Relaxed surfaces of HfN4TiZn2 (Pc)

Miller indices refer to the conventional cell with roughly a = 10.5 Å, b = 6.5 Å, c = 5.6 Å, beta = 90.1°. A slab's termination, or an adsorbate's site, needn't be the most stable one. Unless it was free, the lattice is the bulk crystal's, which may come from another functional.

A (010) slab (8 Hf, 32 N, 8 Ti and 16 Zn atoms), relaxed in r2SCAN:
64
Lattice="5.6286 0 0 0.0295 10.5304 0 0 0 26.4935" pbc="T T F"
Ti 0.943 3.055 7.536
Zn 0.257 7.935 7.484
N 1.172 1.166 7.57
N 4.842 3.468 7.595
N 0.987 6.255 7.579
N 4.652 9.294 7.693
Hf 2.913 10.481 7.783
Zn 4.891 5.361 7.903
Hf 0.088 0.156 9.047
N 1.817 3.768 9.09
Ti 1.88 5.694 9.124
N 3.783 1.022 9.183
Zn 3.708 3.021 9.178
N 3.741 6.283 9.245
N 1.952 9.348 9.186
Zn 3.76 8.233 9.268
N 0.923 6.311 10.718
N 0.962 1.066 10.798
Zn 0.924 3.074 10.801
Zn 0.953 8.262 10.802
Hf 2.831 0.117 10.866
N 4.626 3.772 10.881
Ti 4.699 5.697 10.865
N 4.745 9.292 10.869
Hf 0.035 0.088 12.352
N 3.79 1.147 12.441
Ti 3.759 3.105 12.447
Zn 1.925 5.699 12.418
N 3.841 6.335 12.387
N 1.919 9.3 12.405
N 1.919 3.648 12.493
Zn 3.797 8.257 12.471
Ti 0.945 3.105 14.046
N 4.733 3.648 14
Zn 0.983 8.257 14.022
Hf 2.849 0.088 14.141
N 0.976 1.147 14.052
Zn 4.739 5.699 14.076
N 1.026 6.335 14.106
N 4.734 9.3 14.089
Hf 0.017 0.117 15.628
N 1.812 3.772 15.612
Ti 1.885 5.697 15.629
N 1.931 9.292 15.625
N 3.776 1.066 15.695
Zn 3.739 3.074 15.692
Zn 3.768 8.262 15.692
N 3.737 6.311 15.776
N 0.927 6.283 17.248
Zn 0.946 8.233 17.225
N 0.968 1.022 17.31
Zn 0.894 3.021 17.316
N 4.766 9.348 17.308
Hf 2.902 0.156 17.446
N 4.631 3.768 17.404
Ti 4.695 5.694 17.37
Zn 2.076 5.361 18.59
Hf 0.099 10.481 18.71
N 1.837 9.294 18.8
N 3.987 1.166 18.924
N 2.028 3.468 18.899
N 3.801 6.255 18.914
Ti 3.757 3.055 18.958
Zn 3.072 7.935 19.01

A (011) slab (12 Hf, 48 N, 12 Ti and 24 Zn atoms), relaxed in r2SCAN with the first 36 atoms held:
96
Lattice="8.5872 0 0 0.0194 10.5305 0 0 0 27.786" pbc="T T F"
N 6.128 4.252 11.701
Zn 6.134 2.312 11.784
Zn 6.175 7.487 11.751
N 6.16 9.505 11.766
Hf 7.97 10.481 12.12
N 1.226 1.268 12.474
Zn 1.207 4.863 12.492
N 1.165 6.923 12.452
Zn 3.054 2.31 12.838
N 3.142 4.249 12.836
Zn 3.093 7.485 12.802
N 3.084 9.503 12.823
Hf 4.917 10.451 13.16
N 6.749 1.266 13.541
Zn 6.741 4.861 13.569
N 6.792 6.921 13.609
Zn 8.586 2.311 13.895
Ti 8.6 7.465 13.885
N 8.6 9.43 13.901
N 0.016 4.228 13.991
Hf 1.881 10.449 14.251
N 3.67 1.249 14.613
Ti 3.704 4.858 14.6
N 3.786 6.792 14.583
Zn 5.518 2.309 14.958
N 5.424 4.226 14.958
Ti 5.536 7.463 14.952
N 5.524 9.427 14.958
Hf 7.378 10.474 15.333
Ti 0.614 4.856 15.644
N 0.624 6.79 15.565
N 0.598 1.246 15.674
Zn 2.444 2.303 16.035
N 2.439 4.243 15.952
Zn 2.485 7.478 16.002
N 2.47 9.496 16.017
N 1.361 9.812 7.388
Zn 1.516 8.073 7.862
Hf 3.033 0.231 8.098
N 4.794 7.028 8.286
N 4.777 1.346 8.353
Zn 6.102 2.624 8.371
Zn 5.066 5.171 8.529
N 6.792 4.286 8.602
N 6.906 9.539 8.62
Zn 6.52 7.702 8.778
Hf 0.054 10.449 8.932
N 1.835 6.916 9.273
N 1.882 1.28 9.39
Zn 1.908 4.987 9.601
Ti 3.715 7.538 9.627
N 3.687 9.524 9.603
Zn 3.642 2.392 9.749
N 3.702 4.302 9.72
Hf 5.688 10.528 9.858
Ti 7.393 4.84 10.274
N 7.468 6.804 10.311
N 7.414 1.226 10.372
Zn 0.563 2.311 10.627
N 0.541 4.217 10.698
Ti 0.599 7.479 10.7
N 0.648 9.424 10.671
Hf 2.494 0.011 11.129
N 4.311 6.799 11.335
Ti 4.328 4.884 11.423
N 4.28 1.296 11.516
Hf 4.263 10.433 16.283
N 6.12 1.272 16.71
Zn 6.109 4.88 16.738
N 6.077 6.929 16.708
Zn 8.026 2.386 16.958
N 8.04 4.313 17.101
Zn 7.993 7.496 17.076
N 7.954 9.518 17.135
Hf 1.22 10.338 17.579
Zn 2.993 4.895 17.825
N 3.096 6.944 17.801
N 3.034 1.25 17.898
N 4.95 9.487 18.149
Zn 4.783 2.384 18.193
N 4.857 4.274 18.222
Ti 4.916 7.472 18.156
Hf 6.741 0.197 18.372
N 8.499 1.341 18.772
N 0.298 6.877 18.765
Ti 8.595 4.983 18.906
Zn 1.467 2.495 18.995
Ti 1.963 7.426 19.2
N 2.076 9.345 19.247
N 1.716 4.332 19.261
Hf 3.782 0.023 19.388
N 5.483 1.216 19.817
N 5.242 6.743 19.807
Zn 7.055 2.448 19.945
Ti 5.445 4.937 19.865
N 7.205 4.334 20.12

A (22-1) slab (20 Hf, 80 N, 20 Ti and 40 Zn atoms), relaxed in r2SCAN with the first 60 atoms held:
160
Lattice="12.3673 0 0 -3.4278 12.5313 0 0 0 27.7743" pbc="T T F"
N 5.713 0.29 12.401
N 3.117 9.787 12.444
N 11.857 0.292 12.507
N 4.914 3.382 12.485
N 10.996 3.428 12.5
N 10.204 6.562 12.468
N 9.342 9.698 12.461
N 4.05 6.6 12.555
Hf -0.492 5.365 12.825
N 7.012 7.346 12.833
Hf -1.373 8.467 12.824
N 6.257 10.61 12.813
N 8.904 1.157 12.924
Hf 0.385 2.218 12.854
N 7.934 4.167 12.928
Hf -2.208 11.584 12.857
N 1.492 4.202 13.036
N 0.638 7.332 13.042
N 2.337 1.077 13.051
N -0.233 10.474 13.053
Zn 3.23 3.009 13.377
Ti 9.327 2.959 13.425
Zn 2.379 6.128 13.374
Zn 8.488 6.074 13.411
Zn 7.622 9.213 13.398
Zn 1.523 9.261 13.375
Zn 0.666 12.402 13.387
Ti 6.753 12.36 13.42
Zn 7.117 0.706 13.848
Ti 6.262 3.797 13.83
Ti 5.39 6.94 13.809
Zn 4.535 10.113 13.831
N 0.389 2.219 14.941
N 6.531 2.309 14.924
N 5.7 5.343 14.881
N -2.177 11.614 14.948
N -0.523 5.344 14.987
N 4.9 8.434 14.966
N -1.385 8.48 14.98
N 4.037 11.653 15.035
Hf 2.041 0.989 15.304
N 9.672 3.131 15.294
Hf 1.207 4.105 15.337
Hf 0.371 7.271 15.335
Hf -0.505 10.418 15.306
N 6.999 12.399 15.314
N 8.89 6.21 15.404
N 7.92 9.22 15.408
N 3.182 2.996 15.534
N 2.323 6.13 15.531
N 1.478 9.254 15.517
N 0.625 12.385 15.522
Zn 11.036 1.734 15.878
Zn 4.937 1.782 15.855
Zn 4.08 4.924 15.867
Ti 10.167 4.881 15.9
Ti 9.314 8.012 15.905
Zn 3.217 8.061 15.857
Zn 8.474 11.126 15.891
Zn 2.366 11.181 15.854
N 6.258 12.244 7.192
Zn 4.452 12.362 7.374
N 6.912 9.044 7.498
N 8.555 2.728 7.611
N 1.506 5.671 7.646
N 7.637 5.905 7.608
N 6.27 0.572 7.748
N 0.62 9.117 7.786
Hf 7.61 10.866 7.84
Hf 10.235 1.586 7.86
Hf 9.247 4.667 7.934
Zn -0.301 5.465 7.87
Hf 8.452 7.767 7.905
Zn -1.122 8.514 7.932
N 5.534 3.631 7.983
N 10.43 6.636 8.048
N 4.507 6.661 8.002
N 11.333 3.54 8.111
N 9.629 9.787 8.11
N -0.007 0.462 8.197
Ti 6.815 2.292 8.309
Ti 5.935 5.416 8.333
Zn 5.438 8.266 8.378
Zn 0.544 2.346 8.49
Zn -2.046 11.625 8.46
Ti 2.83 6.208 8.799
Ti 1.965 9.392 8.79
Zn 4.979 0.045 9.005
Zn 4.031 3.252 9.096
N 10.217 1.527 9.931
N 2.305 7.811 9.884
N 4.057 1.503 10.015
N 3.126 4.716 9.984
N 9.343 4.673 9.969
N 8.454 7.772 10.001
N 1.52 10.87 10.006
N 7.581 10.92 9.958
Hf 11.841 0.312 10.335
N 6.996 2.285 10.338
Hf 11.006 3.482 10.329
N 6.267 5.577 10.314
Hf 10.259 6.563 10.334
Hf 9.378 9.665 10.348
N 5.486 8.624 10.401
N 4.538 11.623 10.514
N 0.675 2.316 10.596
N -1.091 8.547 10.647
N -1.882 11.676 10.574
N -0.244 5.424 10.672
Zn 0.641 7.351 10.724
Zn 8.477 1.014 10.847
Zn 2.378 1.066 10.834
Zn 1.483 4.254 10.813
Zn -0.184 10.446 10.814
Zn 7.598 4.157 10.864
Ti 6.769 7.289 10.914
Ti 5.908 10.437 10.904
Ti 5.428 1.882 11.312
Zn 4.578 5.09 11.323
Zn 3.691 8.188 11.302
Ti 2.886 11.276 11.349
Zn 7.126 5.678 16.318
Ti 6.268 8.847 16.303
Ti 5.38 12.018 16.285
Zn 7.978 2.585 16.351
N 6.561 7.356 17.429
N -0.47 10.305 17.419
N 5.69 10.375 17.429
N 8.34 0.882 17.546
N 2.027 1.104 17.462
N 1.313 4.186 17.515
N 0.462 7.282 17.514
Hf 3.014 2.907 17.624
N 7.462 4.143 17.601
Hf 2.18 6.069 17.641
Hf 1.341 9.222 17.624
N 11.472 1.727 17.844
N 10.488 4.944 17.799
N 8.868 11.12 17.78
N 9.682 8.234 17.854
Zn 6.467 0.519 18.045
N 4.832 1.74 18.032
Zn -0.478 3.578 17.986
N 4.084 4.922 17.953
Zn -1.357 6.821 18.023
N 3.212 8.055 17.96
N 2.266 11.135 18.035
Zn 5.718 3.594 18.122
Zn 4.87 6.772 18.054
Zn 3.938 9.98 18.101
Hf 0.038 12.291 18.078
Ti -2.063 10.161 18.46
Zn 8.132 7.226 18.615
Zn 6.997 11.085 18.626
Ti 0.218 0.224 18.713
Ti 9.876 1.399 18.844
Ti 8.894 4.421 18.821
N -1.514 11.728 19.396
N 10.916 0.033 19.709
N 9.326 2.952 19.716

A (201) slab (12 Hf, 48 N, 12 Ti and 24 Zn atoms), relaxed in r2SCAN with the first 38 atoms held:
96
Lattice="6.4853 0 0 0 15.4363 0 0 0 26.5468" pbc="T T F"
N 0.815 13.993 11.34
N 0.884 6.275 11.427
N 3.998 6.366 11.367
N 4.058 14.051 11.382
Hf 2.454 15.392 11.429
Hf 5.656 15.39 11.468
N 4.055 1.532 11.779
N 0.807 1.553 11.78
Zn 2.423 10.63 11.814
Ti 5.678 10.602 11.817
Zn 2.425 2.94 11.912
Zn 5.675 2.952 11.905
N 4.115 9.508 11.919
N 0.739 9.516 12.085
Zn 5.685 6.048 12.503
Ti 2.418 6.08 12.472
N 5.602 4.217 13.347
N 2.487 4.309 13.287
N 5.67 11.935 13.26
N 2.427 11.993 13.302
Hf 4.032 13.334 13.349
Hf 0.83 13.332 13.388
Ti 0.807 8.544 13.737
Zn 4.062 8.572 13.734
N 2.431 14.911 13.699
N 5.678 14.931 13.7
Zn 0.81 0.894 13.825
Zn 4.06 0.882 13.831
N 2.37 7.45 13.839
N 5.747 7.458 14.005
Zn 0.8 3.99 14.423
Ti 4.067 4.023 14.392
N 3.998 2.251 15.207
N 0.815 9.877 15.179
N 4.058 9.935 15.222
N 0.884 2.16 15.267
Hf 2.454 11.277 15.269
Hf 5.656 11.275 15.308
N 0.802 2.803 7.575
N 4.054 2.801 7.566
N 1.11 10.405 7.698
Hf 2.433 4.069 7.792
Hf 5.671 4.067 7.799
N 0.808 5.68 8.025
N 4.028 5.675 8.01
Ti 5.7 14.705 7.962
N 4.252 13.698 8.12
Zn 5.669 6.837 8.302
Zn 2.392 6.882 8.327
N 0.731 13.697 8.277
Zn 2.51 14.466 8.293
Ti 2.538 10.275 8.594
Zn 6.142 10.075 8.824
N 2.43 0.642 9.436
N 5.671 0.601 9.385
Hf 4.037 1.96 9.437
N 2.519 8.468 9.437
Hf 0.826 1.961 9.45
N 5.602 8.346 9.47
N 2.437 3.585 9.842
Ti 0.814 12.635 9.849
N 5.664 3.603 9.858
Zn 4.127 12.698 9.878
Zn 0.801 4.968 10.05
Zn 4.052 4.975 10.042
N 2.411 11.604 10.011
N 5.747 11.526 10.135
Zn 0.832 8.111 10.603
Ti 4.064 8.152 10.558
N 4.065 12.847 15.536
N 4.086 5.392 15.742
Ti 5.662 6.521 15.71
N 0.809 12.894 15.667
Zn 2.42 6.562 15.756
Zn 2.516 14.185 15.758
Zn 5.582 14.215 15.752
N 0.736 5.421 15.925
Ti 2.436 1.974 16.312
Zn 5.677 1.999 16.402
N 5.661 7.858 17.052
Hf 0.826 9.129 17.143
Hf 4.026 9.185 17.14
N 5.508 0.108 17.2
N 2.523 0.152 17.153
N 2.433 7.94 17.167
Zn 4.108 4.19 17.332
Ti 0.822 4.335 17.485
N 2.428 10.81 17.503
N 5.68 10.811 17.512
N 2.406 3.3 17.632
Zn 0.819 11.948 17.597
Zn 0.772 15.382 17.612
N 5.804 3.446 17.808
Zn 4.058 11.976 17.999
Ti 4.021 15.238 18.386
N 3.964 13.627 18.88

A (11-1) slab (12 Hf, 48 N, 12 Ti and 24 Zn atoms), relaxed in r2SCAN with the first 41 atoms held:
96
Lattice="8.5872 0 0 -3.6699 11.3477 0 0 0 28.5155" pbc="T T F"
Zn 1.207 4.449 11.849
Zn 6.134 1.819 12.148
N -1.795 6.775 12.113
N 4.288 0.703 12.209
Ti 0.013 7.383 12.166
N 3.142 4.009 12.397
N -3.063 9.605 12.426
Hf -1.209 10.715 12.381
Zn 6.741 4.85 12.848
Zn 3.054 2.211 13.126
N 3.786 7.021 13.064
N 1.226 1.109 13.178
Ti 5.536 7.781 13.156
Hf 4.281 11.102 13.344
N 2.47 10.065 13.381
N 0.016 4.422 13.476
Ti 3.704 5.234 13.805
N 0.624 7.387 13.976
Zn -0.002 2.608 14.105
Zn 2.485 8.188 14.123
N 6.749 1.507 14.169
Hf 4.898 0.117 14.319
N 5.424 4.782 14.374
N -0.606 10.459 14.362
Ti 0.614 5.623 14.774
N -2.524 7.928 14.984
Zn 5.518 3.005 15.092
Zn -0.597 8.58 15.099
N 3.67 1.892 15.169
Hf 1.861 0.523 15.332
N 2.439 5.17 15.289
N 4.91 10.795 15.389
Zn 6.105 6.033 15.793
Zn 2.444 3.403 16.093
N 3.103 8.359 16.058
Ti 4.911 8.967 16.111
N 0.598 2.287 16.153
Hf 7.359 0.952 16.326
N -0.547 5.593 16.342
N 1.835 11.189 16.37
Zn 3.052 6.434 16.793
N 3.449 7.624 7.607
Ti 3.549 5.96 8.139
N 1.826 5.218 8.201
Hf 2.195 8.934 8.491
N 0.478 7.945 8.648
Zn 2.002 3.569 9.169
Ti 0.529 6.144 9.19
N 1.104 10.707 9.237
N -1.215 5.293 9.25
Hf -0.68 9.421 9.545
N 3.731 2.817 9.555
N -2.481 8.501 9.55
Zn 3.662 0.935 9.733
Ti 7.347 3.622 9.878
N 4.241 5.792 9.976
Zn 6.081 6.631 10.062
N -1.855 11.213 10.31
N 0.497 3.163 10.382
N 3.044 8.934 10.353
Hf 4.99 9.834 10.433
Ti 4.315 4.05 10.78
Zn 0.58 1.332 10.958
N 1.142 6.316 11.071
Zn 3.058 7.028 11.077
Hf 1.903 10.459 11.225
N 7.38 0.337 11.352
N 6.15 3.588 11.372
N 0.001 9.213 11.511
Zn -0.652 3.818 16.917
N 0.074 8.585 17.033
Hf 4.227 1.406 17.114
Ti 1.844 9.363 17.149
N 6.129 2.649 17.259
N 2.491 0.329 17.428
N 4.928 6.002 17.45
Zn -1.285 9.739 17.739
Ti -0.002 6.828 17.788
N 5.518 9.039 17.974
Hf 1.222 1.823 18.121
N 3.047 3.065 18.086
Zn 4.768 4.217 18.163
N 1.736 6.351 18.382
N 8.023 0.774 18.46
Zn 1.842 4.528 18.718
Zn 4.138 10.203 18.739
Ti 5.533 7.237 18.793
N 2.399 9.462 18.889
N 0.03 3.523 19.001
Hf 6.929 2.423 19.17
N -1.24 6.768 19.216
Zn 2.709 7.652 19.504
Zn -1.205 4.996 19.756
N 5.762 3.806 20.154
N 4.36 7.039 20.284
Zn 4.792 5.313 20.654

A (101) slab (12 Hf, 48 N, 12 Ti and 24 Zn atoms), relaxed in r2SCAN with the first 40 atoms held:
96
Lattice="6.4853 0 0 0 11.9543 0 0 0 29.5195" pbc="T T F"
Ti 2.418 6.072 12.063
Zn 5.685 6.051 12.103
Zn 2.425 2.918 12.541
Zn 5.675 2.927 12.531
Ti 0.807 8.811 12.47
Zn 4.062 8.837 12.458
N 4.055 1.542 12.868
N 0.807 1.562 12.863
N 2.37 7.808 12.917
Hf 2.454 11.891 13.043
N 5.747 7.869 13.073
Hf 5.656 11.902 13.081
N 2.487 4.656 13.404
N 0.815 10.537 13.408
N 4.058 10.606 13.429
N 5.602 4.589 13.49
Ti 4.067 4.74 14.542
Zn 0.8 4.719 14.582
Zn 2.423 7.505 14.937
Ti 5.678 7.479 14.949
Zn 0.81 1.595 15.01
Zn 4.06 1.586 15.02
N 2.431 0.21 15.347
N 5.678 0.23 15.342
N 4.115 6.476 15.396
Hf 4.032 10.559 15.522
N 0.739 6.537 15.552
Hf 0.83 10.57 15.56
N 3.998 3.324 15.884
N 5.67 9.205 15.887
N 2.427 9.274 15.909
N 0.884 3.257 15.969
Ti 2.418 3.408 17.021
Zn 5.685 3.387 17.061
Ti 0.807 6.147 17.428
Zn 4.062 6.173 17.416
Zn 2.425 0.254 17.5
Zn 5.675 0.263 17.49
N 4.055 10.832 17.826
N 0.807 10.852 17.821
Ti 0.778 11.504 7.513
Zn 5.71 5.506 7.847
N 4.053 4.167 7.944
Zn 2.404 5.509 7.852
Zn 4.007 11.384 7.945
N 0.812 4.185 7.957
N 2.244 10.685 7.99
N 5.762 10.622 8.123
Hf 2.453 2.747 8.298
Hf 5.652 2.751 8.306
N 0.804 1.32 8.36
N 4.057 1.359 8.444
N 2.51 7.214 8.52
N 5.597 7.198 8.547
Zn 0.818 7.417 9.486
Ti 4.049 7.416 9.511
Zn 2.395 10.043 9.882
Ti 5.701 10.07 9.95
Zn 0.806 4.296 10.136
Zn 4.068 4.32 10.125
N 2.429 2.863 10.36
N 5.675 2.892 10.372
N 4.115 9.196 10.433
Hf 0.826 1.17 10.574
Hf 4.04 1.204 10.578
N 0.752 9.175 10.605
N 2.431 11.926 10.942
N 5.671 11.86 10.923
N 0.873 5.936 11.042
N 4.001 5.999 10.985
N 2.368 5.103 17.895
Hf 2.441 9.275 18.029
N 5.805 5.158 18.134
Hf 5.659 9.338 18.097
N 5.544 1.892 18.407
N 2.443 1.979 18.379
N 0.818 7.872 18.372
N 4.064 7.942 18.407
Zn 0.705 2.334 19.143
Ti 4.047 2.224 19.443
Ti 5.846 4.808 20.07
Zn 2.53 4.875 20.09
Zn 3.896 10.836 20.214
N 4.243 3.842 20.312
N 2.386 9.5 20.31
N 5.606 9.565 20.326
Hf 0.871 7.808 20.45
Hf 4.064 7.829 20.435
Zn 0.799 10.7 20.504
N 1.055 3.471 20.723
N 5.702 6.529 20.775
N 2.438 6.658 20.823
N 3.682 0.903 20.918
N 0.769 0.544 21.375
Zn 5.457 0.846 21.382
Ti 1.935 1.906 21.377
